Relaxed structures from a DFT study of one impact of a neutral 50 eV Ar atom on Si(100)-(2×1), with one Cl on each dimer atom; incident along the normal, aimed at a point 0.1 Å from the highest atom, on a line that passes 0.10 Å from Cl 1.9 Å above the top and 0.67 Å from Si at the top

They can include metastable forms, forms that only their symmetry keeps from distorting, and reference structures, such as a clean host or a free molecule. Many lattices were held, and may come from another functional. Learned potentials proposed many of the starting structures, and made any amorphous part.

A slab after an impact (16 Cl, 32 H and 144 Si atoms), relaxed in r2SCAN with the first 64 atoms held:
192
Lattice="10.8715 10.8715 0 -10.8715 10.8715 0 0 0 27.6" pbc="T T F"
H 0.805 0.805 2.004
H 1.913 1.913 2.004
H -1.914 3.522 2
H 3.523 3.523 2.004
H -0.804 4.632 2
H 4.63 4.63 2.004
H -4.63 6.241 2.004
H 0.804 6.24 2
H 6.241 6.241 2.004
H -3.523 7.348 2.004
H 1.914 7.35 2
H 7.348 7.348 2.004
H -7.35 8.958 2
H -1.913 8.959 2.004
H 3.522 8.958 2
H 8.959 8.959 2.004
H -6.24 10.068 2
H -0.805 10.066 2.004
H 4.632 10.068 2
H 10.066 10.066 2.004
H -4.632 11.675 2
H 0.805 11.677 2.004
H 6.24 11.675 2
H -3.522 12.786 2
H 1.913 12.784 2.004
H 7.35 12.786 2
H -1.914 14.393 2
H 3.523 14.395 2.004
H -0.804 15.503 2
H 4.63 15.502 2.004
H 0.804 17.111 2
H 1.914 18.221 2
Si 0 0 2.927
Si -2.718 2.718 2.927
Si 2.718 2.718 2.927
Si -5.436 5.436 2.927
Si 0 5.436 2.927
Si 5.436 5.436 2.927
Si -8.154 8.154 2.927
Si -2.718 8.154 2.927
Si 2.718 8.154 2.927
Si 8.154 8.154 2.927
Si -5.436 10.872 2.927
Si 0 10.872 2.927
Si 5.436 10.872 2.927
Si -2.718 13.589 2.927
Si 2.718 13.589 2.927
Si 0 16.307 2.927
Si -1.359 1.359 4.286
Si -4.077 4.077 4.286
Si 1.359 4.077 4.286
Si -6.795 6.795 4.286
Si -1.359 6.795 4.286
Si 4.077 6.795 4.286
Si -9.513 9.513 4.286
Si -4.077 9.513 4.286
Si 1.359 9.513 4.286
Si 6.795 9.513 4.286
Si -6.795 12.231 4.286
Si -1.359 12.231 4.286
Si 4.077 12.231 4.286
Si -4.077 14.948 4.286
Si 1.359 14.948 4.286
Si -1.359 17.666 4.286
Si -2.724 5.44 5.63
Si 0.067 8.064 5.577
Si -2.684 10.777 5.573
Si -8.185 10.895 5.625
Si 2.696 10.899 5.633
Si 0 13.61 5.632
Si 5.425 13.6 5.633
Si -2.743 16.358 5.611
Si -0.019 19.051 5.637
Si -0.014 2.731 5.659
Si 2.76 5.404 5.658
Si -5.452 8.158 5.656
Si 5.42 8.179 5.655
Si 8.14 10.89 5.661
Si -5.34 13.536 5.694
Si 2.708 16.323 5.665
Si -1.357 9.339 6.855
Si -1.233 15.148 6.909
Si 1.359 1.377 7.018
Si -1.377 4.112 7.008
Si -4.092 6.765 6.995
Si 1.393 6.791 7.005
Si 6.812 6.831 7.005
Si -6.89 9.5 6.967
Si 9.513 9.533 7.019
Si 4.052 9.573 6.997
Si -4.071 11.96 7.028
Si 1.32 12.248 6.996
Si 6.772 12.271 7.012
Si -6.728 14.901 7.009
Si 4.066 14.931 7.01
Si 1.367 17.747 7
Si -0.182 10.843 8.132
Si 5.422 5.493 8.33
Si -2.719 8.115 8.335
Si 2.648 8.276 8.345
Si -5.589 10.807 8.34
Si 0.004 0.015 8.386
Si 2.731 2.738 8.373
Si -2.758 2.778 8.371
Si -0.015 5.486 8.358
Si -8.214 8.22 8.387
Si 8.156 8.18 8.39
Si 5.396 10.93 8.377
Si 2.717 13.566 8.392
Si 5.435 16.282 8.37
Si 0.019 16.457 8.384
Si -2.397 14.192 8.616
Si -2.328 11.892 8.657
Si -6.793 6.843 9.625
Si 4.04 6.869 9.587
Si -4.197 9.442 9.594
Si 1.478 15.122 9.628
Si -1.382 1.408 9.664
Si 1.377 4.154 9.672
Si 6.739 9.533 9.681
Si 1.243 9.669 9.71
Si -4.08 4.113 9.822
Si -1.342 6.837 9.78
Si -9.54 9.564 9.841
Si -6.819 12.247 9.773
Si 4.077 12.264 9.835
Si -1.359 17.735 9.827
Si -4.159 15.104 9.891
Cl -0.168 12.294 10.488
Si -2.931 10.946 10.808
Si -2.086 13.698 10.772
Si -0.008 2.795 10.967
Si 2.756 5.547 10.993
Si 5.379 8.132 11.001
Si -5.484 8.157 10.972
Si 8.105 10.913 10.975
Si 2.788 16.423 11.024
Si 0.017 8.255 11.13
Si -2.695 5.494 11.185
Si 2.698 10.912 11.213
Si -8.184 10.951 11.211
Si -5.512 13.633 11.17
Si 5.425 13.639 11.232
Si -2.72 16.458 11.274
Si -0.033 19.096 11.257
Si 0.579 14.08 11.451
Si -1.426 9.772 12.24
Si -4.09 6.956 12.411
Si 1.662 7.09 12.405
Si 3.835 9.202 12.406
Si -6.727 9.533 12.422
Si -4.026 12.282 12.417
Si 1.281 1.536 12.47
Si -1.23 4.148 12.457
Si 4.098 4.267 12.459
Si 6.629 6.838 12.539
Si 9.362 9.635 12.497
Si 6.765 12.143 12.47
Si 4.073 15.123 12.515
Si 1.465 17.708 12.496
Si -1.255 15.078 12.653
Si 1.605 12.427 12.795
Si -3.179 8.814 13.524
Si 2.268 3.374 13.623
Si 0.667 5.204 13.627
Si 5.686 10.262 13.632
Si -4.936 10.465 13.62
Si -0.449 11.497 13.577
Si -0.532 0.58 13.658
Si -2.246 2.292 13.652
Si -5.85 6.072 13.669
Si -7.593 7.754 13.665
Si 7.523 8.678 13.682
Si -2.205 13.171 13.686
Si 0.638 15.965 13.852
Si 2.415 14.259 13.972
Si -5.182 16.061 13.973
Cl 4.411 6.391 15.204
Cl -2.585 8.305 15.433
Cl -0.035 10.805 15.479
Cl 5.211 10.861 15.549
Cl -0.048 0.093 15.602
Cl -2.742 2.786 15.59
Cl 2.727 2.849 15.566
Cl -5.325 5.644 15.614
Cl 0.109 5.591 15.573
Cl -8.096 8.241 15.603
Cl 8.026 8.245 15.638
Cl -5.406 10.861 15.584
Cl -2.582 13.404 15.699
Cl 0.08 16.501 15.756
Cl 2.97 14.052 15.94
